KSe4S4 (I-4)

KSe4S4 was derived from NaO8 (C2; itself a constructed crystal) by replacing Na by K, then replacing O by S, then replacing 50% of the S by Se in an ordered pattern.

How was it computed?
Structure relaxed by r2SCAN in our DFT code. Relaxed separately: the hybrid HSE06 (our DFT code) and PBEsol (our DFT code).

Computing times, on virtual CPUs of a shared AMD EPYC server
Method | k-points | One run
r2SCAN (our DFT code) | 6×6×6 | 96 s on 1 CPU
r2SCAN (VASP) | 6×6×6 | not given
PBEsol (our DFT code) | 6×6×6 | 69 s on 1 CPU
r2SCAN+D4 (our DFT code) | 6×6×6 | 51 s on 1 CPU
MS-B86bl (VASP) | 6×6×6 | not given
HSE06 (our DFT code) | 6×6×6 | 87 s on 8 CPUs
One run is the wall time to compute the 9-atom cell from scratch, at fixed geometry with those k-points, plus any analysis of its bands, orbitals and charges, which differs between methods.

The formation energy's elemental references include the S8 molecule. HSE06 tends to make a metal's bands too wide and its moments too large, so a GGA is often nearer to measurement. The density of states is a broadened average over interpolated bands, and can be 20% or more from the value at the Fermi level itself. The k-mesh alone can make changes of about 3% in the density of states, so its trend here is hardly resolved.

Where are the atoms?
data_KSe4S4
_symmetry_space_group_name_H-M 'I-4'
_symmetry_Int_Tables_number 82
_cell_length_a 7.299
_cell_length_b 7.299
_cell_length_c 10.887
_cell_angle_alpha 90
_cell_angle_beta 90
_cell_angle_gamma 90
loop_
_atom_site_label
_atom_site_fract_x
_atom_site_fract_y
_atom_site_fract_z
S1 0.2836 0.2034 0.165
Se1 0.3462 0.2513 0.3478
K1 0 0 0.5

What does the calculation predict?
Formation energy (eV/atom): r2SCAN gives −0.127, HSE06 gives −0.037, PBEsol gives −0.084
Volume per atom (Å³): r2SCAN gives 32.22, HSE06 gives 34.01, PBEsol gives 31.24
Density of states within 0.4 eV of E_F (states/eV per atom): r2SCAN gives 0.41, HSE06 gives 0.38, PBEsol gives 0.44

It has no band gap in r2SCAN, and the states at the Fermi level are mainly Se p and S p. It has none in HSE06 either. MS-B86bl in the program VASP disagrees on the volume per atom, giving 39.92 Å³. Local-orbital LDA in the program CP2K disagrees on the volume per atom, giving 28.31 Å³. The machine-learned potential MACE-MPA-0 has no result, as it relaxes the crystal to another structure.

What is known of its stability?
At 0 K, r2SCAN finds it unstable, with imaginary vibration at the zone centre (down to 200i cm⁻¹).